Relaxed structures: CdS0.625Te0.375/CdSe on ZnTe(001)

Each layer is strained to the substrate's lattice, and an alloy is one quasirandom cell.

A superlattice of the two layers (Cd48S17Se24Te7), relaxed in r2SCAN:
96
Lattice="8.6083 0 0 0 8.6083 0 0 0 36.8235" pbc="T T T"
Cd 0 0.042 0.824
Cd 0 4.253 0.886
Cd 4.304 8.606 0.906
Cd 4.304 4.299 0.96
S 2.123 0.031 2.254
S 6.486 0.031 2.254
S 2.124 4.268 2.339
S 6.484 4.268 2.339
Cd 2.029 6.486 3.636
Cd 6.579 6.486 3.636
Cd 2.144 2.111 3.762
Cd 6.465 2.111 3.762
S 4.304 2.047 5.163
S 0 2.085 5.176
S 0 6.542 5.187
Te 4.304 6.523 5.252
Cd 0 4.316 6.443
Cd 4.304 4.101 6.634
Cd 0 0.018 6.739
Cd 4.304 0.173 6.939
S 2.094 0.078 8.274
S 6.515 0.078 8.274
Te 2.09 4.251 8.3
Te 6.519 4.251 8.3
Cd 2.158 6.627 9.782
Cd 6.45 6.627 9.782
Cd 1.991 2.003 9.979
Cd 6.618 2.003 9.979
S 0 2.086 11.572
Te 4.304 2.096 11.566
Te 0 6.5 11.563
Te 4.304 6.505 11.58
Cd 0 4.139 13.096
Cd 0 0.144 13.221
Cd 4.304 4.291 13.303
Cd 4.304 0.005 13.419
S 2.085 4.238 14.622
S 6.523 4.238 14.622
S 2.087 0.061 14.711
S 6.521 0.061 14.711
Cd 1.966 6.429 15.963
Cd 6.642 6.429 15.963
Cd 2.138 2.177 16.174
Cd 6.47 2.177 16.174
Te 4.304 6.448 17.5
S 0 2.163 17.595
S 4.304 2.167 17.56
S 0 6.445 17.584
Cd 0 0.001 18.991
Cd 0 4.304 19.019
Cd 4.304 0.128 19.103
Cd 4.304 4.188 19.131
Se 2.121 0.022 20.604
Se 6.487 0.022 20.604
Se 2.121 4.283 20.626
Se 6.487 4.283 20.626
Cd 2.151 6.463 22.145
Cd 6.457 6.463 22.145
Cd 2.123 2.145 22.194
Cd 6.485 2.145 22.194
Se 4.304 2.15 23.714
Se 0 6.458 23.71
Se 4.304 6.458 23.703
Se 0 2.15 23.77
Cd 0 4.323 25.29
Cd 4.304 4.307 25.267
Cd 0 8.589 25.293
Cd 4.304 8.605 25.269
Se 2.158 4.306 26.834
Se 6.45 4.306 26.834
Se 2.158 8.605 26.834
Se 6.45 8.605 26.834
Cd 2.152 2.151 28.389
Cd 6.456 2.151 28.389
Cd 2.151 6.456 28.391
Cd 6.457 6.456 28.391
Se 0 2.147 29.947
Se 4.304 2.148 29.945
Se 0 6.458 29.947
Se 4.304 6.459 29.938
Cd 0 4.302 31.501
Cd 4.304 4.309 31.49
Cd 0 8.606 31.513
Cd 4.304 8.602 31.502
Se 2.158 4.314 33.048
Se 6.45 4.314 33.048
Se 2.158 8.595 33.065
Se 6.451 8.595 33.065
Cd 2.189 2.158 34.592
Cd 6.419 2.158 34.592
Cd 2.156 6.446 34.633
Cd 6.452 6.446 34.633
Se 0 2.168 36.092
Se 4.304 2.166 36.187
Se 0 6.434 36.179
Se 4.304 6.435 36.196
